Relaxed structures: amorphous Ga35Sn35In30 oxide

A learned potential made each cell by melting and quenching, and DFT then relaxed it at 0 K.

A cell of the glass, with its volume free (Ga13In11O62Sn13), relaxed in r2SCAN+rVV10:
99
Lattice="10.774 0 0 0 10.774 0 0 0 10.774" pbc="T T T"
Sn 3.52 8.407 0.05
O 7.579 3.364 0.585
O 2.891 0.982 0.676
O 1.99 4.031 0.737
O 7.343 8.987 0.692
O 1.766 9.203 0.702
O 0.227 1.917 0.805
O 5.713 1.055 0.974
Ga 9.709 5.224 1.04
O 10.194 10.242 1.008
O 8.035 5.999 1.147
O 3.443 6.773 1.157
Sn 10.764 8.329 1.22
Sn 9.011 2.05 1.329
Sn 6.198 4.624 1.46
O 0.398 6.395 1.452
Ga 2.116 5.674 1.677
O 4.634 9.021 1.752
Sn 6.354 10.226 2.015
Ga 1.079 3.132 2.138
O 9.938 3.73 2.14
Sn 4.058 1.584 2.177
O 8.259 0.663 2.564
O 4.706 3.468 2.578
O 5.843 6.299 2.613
In 7.831 7.152 2.881
O 9.653 8.347 2.851
Ga 4.475 7.547 2.981
O 2.204 1.954 3.1
O 7.122 3.92 3.149
O 1.698 4.657 3.182
O 7.265 9.097 3.412
O 5.193 0.487 3.458
Ga 9.309 10.115 3.47
O 2.731 7.198 3.627
O 0.386 10.307 3.829
O 8.879 6.039 4.283
Ga 1.55 0.823 4.431
Sn 5.525 3.589 4.533
Sn 8.489 4.128 4.625
O 2.934 10.338 4.566
O 10.032 2.873 4.683
O 5.227 7.953 4.668
In 1.616 8.687 4.756
Sn 2.055 5.637 4.889
O 0.517 6.906 4.96
O 3.899 4.723 5.206
O 8.68 10.358 5.218
Ga 4.531 0.184 5.316
O 7.21 2.597 5.258
O 4.423 2.097 5.441
In 7.125 8.746 5.524
O 6.558 5.072 5.559
Ga 7.777 1.07 6.025
Ga 9.839 6.517 6.011
O 1.452 1.647 6.063
In 4.907 6.535 6.208
O 6.251 10.697 6.15
O 1.329 4.368 6.302
O 2.814 6.94 6.413
O 8.923 8.038 6.41
In 2.971 3.082 6.526
Sn 10.579 2.832 6.635
O 9.206 4.707 6.574
O 0.989 9.427 6.628
O 9.291 1.284 7.035
In 9.772 9.933 7.144
O 3.959 10.238 7.098
O 6.047 8.009 7.187
In 7.218 4.778 7.615
O 0.159 6.644 7.791
Ga 2.279 9.909 7.803
O 5.18 5.278 7.873
Ga 1.987 6.88 8.056
Sn 5.732 9.77 8.075
O 7.161 2.866 8.206
O 7.759 9.844 8.313
O 0.29 2.709 8.513
O 3.194 3.29 8.558
O 7.922 6.346 8.813
O 2.519 8.423 8.972
O 2.186 0.467 9.051
O 5.505 0.73 9.066
Ga 9.714 6.5 9.136
O 10.569 10.219 9.12
Ga 4.337 4.767 9.398
O 2.627 5.709 9.354
In 1.263 4.088 9.537
In 3.756 1.627 9.665
O 5.177 8.606 9.726
Sn 6.707 2.131 9.941
O 10.176 4.968 10.071
In 8.751 9.878 10.126
In 6.815 7.286 10.286
O 4.985 3.23 10.446
O 9.646 7.861 10.386
O 8.341 1.11 10.471
Sn 0.945 0.251 10.623
O 5.553 5.672 10.629

A cell of the glass, with its volume free (Ga13In11O62Sn13), relaxed in r2SCAN+rVV10:
99
Lattice="10.8021 0 0 0 10.8021 0 0 0 10.8021" pbc="T T T"
Ga 5.523 8.66 0
O 4.548 10.148 0.133
O 6.544 1.644 0.163
O 6.906 4.386 0.319
O 3.115 7.505 0.276
O 0.218 6.108 0.398
O 9.109 1.08 0.78
Ga 8.001 2.743 0.761
O 4.084 2.682 1.09
Ga 2.394 1.7 1.52
O 0.553 1.846 1.586
In 0.204 7.767 1.581
In 5.267 0.722 1.669
O 5.728 7.911 1.696
O 1.257 9.525 1.666
O 7.018 10.375 1.746
O 2.52 5.143 1.947
O 9.369 9.027 1.86
In 3.901 6.925 2.103
In 10.467 0.032 2.204
Ga 7.017 5.062 2.214
O 8.152 6.554 2.258
O 5.204 5.276 2.405
Sn 7.524 8.524 2.381
O 3.409 0.381 2.53
O 8.124 3.467 2.476
Sn 4.087 3.731 2.886
O 2.353 2.813 3.212
O 5.524 2.379 3.304
O 0.206 6.638 3.381
In 1.28 4.623 3.626
O 2.906 7.524 3.76
O 9.705 1.022 3.858
Ga 8.957 2.695 3.962
In 9.097 5.876 4.049
O 10.176 4.044 4.391
O 7.225 5.164 4.392
O 7.347 8.64 4.38
O 5.51 10.697 4.407
Sn 3.433 0.181 4.503
O 1.529 0.398 4.564
O 3.533 4.634 4.751
O 10.364 9.228 4.77
Ga 0.478 7.556 5.074
Sn 5.971 1.891 5.185
O 7.84 2.37 5.376
O 5.229 7.087 5.448
Sn 3.238 6.599 5.482
Ga 5.681 8.979 5.45
Sn 10.671 0.437 5.576
O 1.282 5.543 5.551
O 9.563 6.951 5.749
O 3.968 1.765 5.792
Sn 8.704 8.784 5.935
Ga 6.336 5.542 5.96
O 3.881 9.616 5.974
O 5.61 3.792 6.181
O 1.861 7.893 6.274
O 8.962 10.682 6.531
O 10.178 2.171 6.605
Sn 3.689 3.73 6.737
In 0.198 4.087 6.701
O 6.874 8.79 6.92
O 6.211 0.888 7.002
O 0.671 10.149 7.147
Ga 2.421 9.465 7.222
O 3.835 5.724 7.272
O 1.927 3.121 7.392
In 8.18 1.704 7.458
Ga 4.535 0.981 7.631
O 7.167 5.939 7.597
O 2.907 0.371 8.021
O 9.281 8.394 7.997
O 9.954 5.074 8.147
O 4.198 2.615 8.537
O 7.198 3.18 8.609
Sn 7.347 7.737 8.615
O 3.076 8.649 8.721
Sn 10.193 10.2 8.684
Ga 2.077 1.851 8.989
O 1.689 6.061 8.987
O 8.479 0.34 9.074
Sn 3.602 6.759 9.067
O 0.247 1.189 9.176
Sn 8.253 4.722 9.192
In 10.568 6.915 9.164
O 5.491 7.396 9.419
O 8.487 6.587 9.868
O 0.349 8.902 9.889
O 3.883 5.027 10.146
O 1.411 3.263 10.228
In 5.274 3.367 10.183
O 7.26 9.09 10.204
O 9.33 3.503 10.493
O 2.448 0.889 10.621
Ga 10.638 2.195 10.695
In 2.459 9.601 10.65
Ga 7.718 0.052 10.777
Sn 1.907 5.073 10.781

A cell of the glass, with its volume free (Ga13In11O62Sn13), relaxed in r2SCAN+rVV10:
99
Lattice="10.7253 0 0 0 10.7253 0 0 0 10.7253" pbc="T T T"
O 5.667 5.655 0.034
O 3.419 2.259 0.067
O 7.37 0.151 0.178
Ga 2.625 8.682 0.176
O 8.443 5.051 0.307
O 4.455 8.273 0.333
O 10.448 9.878 0.319
Ga 6.761 1.902 0.542
In 1.527 5.611 0.524
O 0.366 1.86 0.586
O 7.352 8.125 0.661
O 8.493 2.436 0.965
O 2.29 10.431 0.975
O 3.358 4.93 1.24
In 9.213 0.532 1.39
Sn 3.797 0.901 1.54
O 0.101 4.417 1.464
O 1.584 7.524 1.56
Ga 10.71 8.698 1.832
O 9.52 7.084 1.854
O 5.604 1.822 2.016
In 5.099 6.028 1.974
In 8.978 5 2.382
In 0.9 2.783 2.454
Ga 7.902 8.076 2.528
O 9.114 9.516 2.472
O 2.841 2.218 2.907
O 7.117 6.326 2.879
O 4.05 7.49 3.011
O 4.606 10.423 3.076
O 10.283 1.332 3.248
O 1.103 9.167 3.33
O 5.114 4.438 3.366
O 7.829 3.752 3.551
Sn 2.033 7.365 3.62
Ga 5.818 1.051 3.713
O 6.915 8.856 3.891
O 10.448 3.895 4.034
O 2.46 5.341 4.087
O 7.618 0.91 4.17
Sn 4.934 8.741 4.309
Sn 3.666 3.51 4.368
Sn 8.989 2.469 4.564
O 0.321 6.684 4.59
In 0.386 10.63 4.596
In 6.57 5.11 4.67
O 9.527 9.43 5.017
O 4.975 2.03 5.059
O 3.065 8.231 5.249
Sn 0.91 4.84 5.447
O 2.072 3.07 5.509
Sn 7.703 10.047 5.518
O 5.623 10.191 5.537
O 5.502 7.124 5.634
O 4.465 4.71 5.938
O 9.848 1.232 5.975
O 7.873 5.824 6.085
In 9.948 7.775 6.091
O 1.715 0.081 6.176
O 8.036 3.141 6.24
Ga 3.691 6.545 6.189
Ga 5.329 0.962 6.683
O 10.616 3.717 6.807
O 8.045 8.549 6.843
O 2.099 5.729 6.853
In 0.961 1.932 7.028
O 7.231 0.636 7.121
Ga 8.939 4.613 7.165
O 10.13 6.082 7.209
Sn 6.819 7.094 7.343
O 0.899 8.248 7.301
Sn 2.6 9.348 7.309
Ga 8.616 1.823 7.565
Ga 4.58 4.089 7.674
O 3.733 7.682 7.666
O 4.121 10.644 7.719
O 4.861 2.314 7.913
O 5.885 5.383 8.102
Sn 0.963 6.496 8.434
O 8.385 3.599 8.713
O 2.019 1.538 8.753
O 10.077 1.459 8.761
O 6.016 8.25 8.815
O 8 6.333 8.86
Ga 3.838 1.236 9.125
O 3.586 4.652 9.095
O 2.089 9.626 9.301
In 4.454 6.742 9.417
O 0.654 4.758 9.518
Ga 7.037 4.745 9.68
O 2.402 6.999 9.871
Sn 0.929 0.414 10.041
O 10.613 7.374 9.962
O 6.008 3.211 10.244
In 9.937 3.369 10.242
Sn 6.063 9.399 10.421
O 4.8 0.239 10.457
Sn 8.824 6.991 10.54
Ga 4.256 3.919 10.675

A cell of the glass, with its volume free (Ga13In11O62Sn13), relaxed in r2SCAN+rVV10:
99
Lattice="10.7161 0 0 0 10.7161 0 0 0 10.7161" pbc="T T T"
O 3.656 5.994 0.105
O 3.102 8.887 0.454
O 1.654 0.845 0.588
Ga 6.997 5.122 0.572
O 5.316 1.318 0.675
O 8.402 3.915 0.77
O 5.481 4.098 0.818
Ga 1.281 9.681 0.789
O 9.991 9.942 1.041
O 10.168 6.65 1.103
O 2.608 3.833 1.274
O 0.13 3.017 1.486
Sn 0.816 5.047 1.514
Ga 4.156 5.114 1.749
O 6.772 9.936 1.674
O 8.401 1.475 1.804
Ga 1.793 2.202 2.051
O 7.294 5.959 2.184
O 4.923 7.062 2.244
Sn 3.195 8.07 2.371
O 1.289 8.706 2.385
In 6.189 1.371 2.521
Sn 9.074 3.328 2.563
O 2.275 6.082 2.632
Sn 8.735 10.273 2.628
O 4.486 9.63 2.808
Sn 9.059 6.669 2.904
O 10.192 4.966 3.041
Ga 6.073 8.569 2.951
O 1.709 0.65 3.143
O 8.061 8.407 3.06
O 4.494 1.719 3.607
O 4.517 4.691 3.572
O 7.076 3.027 3.764
O 1.619 3.132 3.824
O 7.362 0.29 4.001
In 6.212 5.824 4.212
O 10.064 10.468 4.216
In 3.523 0.043 4.293
O 9.603 2.456 4.27
In 2.377 4.972 4.516
O 8.251 5.602 4.549
O 10.072 7.36 4.548
In 0.732 8.853 4.45
O 2.807 8.648 4.589
Sn 0.662 1.513 4.683
O 5.814 7.806 4.707
Ga 7.99 1.811 4.901
In 5.034 3.12 4.981
O 3.551 6.308 5.722
O 2.217 0.803 5.757
O 0.7 5.401 5.769
O 4.78 10.023 5.975
O 3.337 3.832 6.101
O 5.997 4.687 6.093
Sn 9.501 6.02 6.077
Sn 4.233 8.117 6.07
O 10.373 1.366 6.457
O 0.2 9.074 6.49
O 7.737 1.188 6.602
O 4.997 1.909 6.713
In 9.202 10.296 6.742
O 8.946 4.067 7.036
Ga 4.286 5.237 7.1
O 7.822 6.445 7.137
Sn 6.023 0.267 7.185
In 2.913 2.112 7.246
Ga 1.208 5.294 7.543
O 7.343 9.391 7.461
Ga 10.165 2.783 7.599
O 1.161 3.436 7.645
O 5.182 7.149 7.709
O 2.938 8.57 7.784
Sn 7.113 4.519 7.892
O 10.503 6.385 8.043
Sn 1.227 9.545 8.126
O 2.815 5.709 8.319
O 2.051 0.601 8.494
O 5.138 4.343 8.501
Sn 7.069 7.637 8.565
O 10.131 10.4 8.639
O 5.162 0.489 8.955
O 7.195 2.843 9.065
O 10.326 2.317 9.408
O 2.974 2.873 9.471
In 3.774 7.642 9.52
O 7.199 5.788 9.569
O 8.774 7.96 9.675
Ga 1.37 1.768 9.757
In 5.156 2.703 9.834
Ga 2.706 4.681 9.938
Ga 10.422 6.909 9.904
O 5.769 8.443 9.948
O 0.802 8.546 9.903
O 7.801 0.135 9.997
Ga 9.249 9.685 10.073
O 0.924 5.299 10.233
In 8.569 2.075 10.432
Sn 5.937 10.312 10.591

A cell of the glass, with its volume free (Ga13In11O62Sn13), relaxed in r2SCAN+rVV10:
99
Lattice="10.6638 0 0 0 10.6638 0 0 0 10.6638" pbc="T T T"
O 6.878 8.52 0.344
O 1.686 9.625 0.336
O 9.674 8.486 0.447
Ga 4.47 1.422 0.663
O 2.423 4.202 0.664
In 0.879 5.639 0.834
O 8.584 0.569 0.863
Ga 6.5 4.038 0.878
O 4.396 8.574 1.046
O 5.883 0.303 1.115
In 10.541 10.292 1.137
Sn 8.325 7.172 1.15
O 4.965 5.05 1.445
O 7.58 5.361 1.65
Ga 2.663 8.716 1.576
O 0.836 1.466 1.735
O 1.679 7.213 1.835
O 9.946 6.171 2.202
O 3.685 1.995 2.318
O 6.657 2.855 2.392
In 5.913 9.182 2.377
O 9.464 3.18 2.533
Sn 8.191 1.557 2.583
In 3.532 4.136 2.632
O 7.417 7.704 2.942
Ga 8.846 4.839 2.953
O 10.359 9.01 2.963
O 1.564 4.136 3.251
Ga 0.481 7.349 3.305
O 2.721 9.576 3.261
Sn 0.506 2.396 3.497
O 7.576 10.453 3.479
O 9.8 0.91 3.749
O 4.826 7.725 3.816
O 5.178 10.367 3.826
Sn 3.56 0.76 3.947
Sn 6.318 6.446 4.13
Ga 9.237 9.835 4.13
Ga 6.251 3.386 4.25
O 4.996 4.831 4.301
O 7.615 4.863 4.333
O 2.064 6.789 4.298
O 1.799 1.316 4.734
O 5.014 2.037 4.805
O 7.602 2.147 4.839
O 10.178 6.532 4.751
Ga 6.378 0.634 4.891
Sn 3.188 8.311 4.941
O 10.527 3.444 5.148
In 1.238 5.073 5.218
O 1.17 9.005 5.642
O 8.892 8.983 5.684
O 2.932 3.973 5.857
O 3.578 10.132 5.861
O 6.313 6.748 6.11
Ga 1.235 0.14 6.169
In 9.063 2.661 6.334
Sn 10.34 7.714 6.362
O 6.391 10.382 6.459
In 4.606 5.359 6.591
O 10.192 0.764 6.667
O 3.502 7.205 6.664
In 7.232 8.525 6.941
O 0.864 6.086 7.084
O 6.378 4.156 7.392
Sn 2.876 2.779 7.454
O 2.177 0.865 7.605
O 4.676 1.833 7.57
O 9.147 4.469 7.604
O 8.719 7.186 7.627
Sn 4.69 10.429 7.63
O 8.179 1.805 8.022
O 0.301 8.698 8.115
O 3.714 4.422 8.266
In 2.183 7.551 8.317
O 5.665 8.702 8.289
Ga 9.506 0.481 8.38
O 1.181 3.235 8.421
Sn 0.11 4.891 8.637
Sn 7.589 5.387 8.568
Sn 6.343 2.487 8.689
O 3.278 9.446 8.768
O 8.459 9.702 8.957
O 6.02 0.533 9.222
Ga 9.604 8.044 9.286
Ga 2.005 10.652 9.435
O 5.907 6.091 9.478
O 0.679 6.563 9.605
O 0.198 0.688 9.681
O 7.448 3.791 9.901
O 3.384 6.874 9.869
O 8.681 6.432 9.952
Sn 5.108 7.88 9.982
O 2.972 1.415 10.184
In 4.057 4.897 10.195
Ga 7.228 10.373 10.426
O 5.193 2.936 10.459
O 10.44 4.125 10.501
In 1.153 2.539 10.624
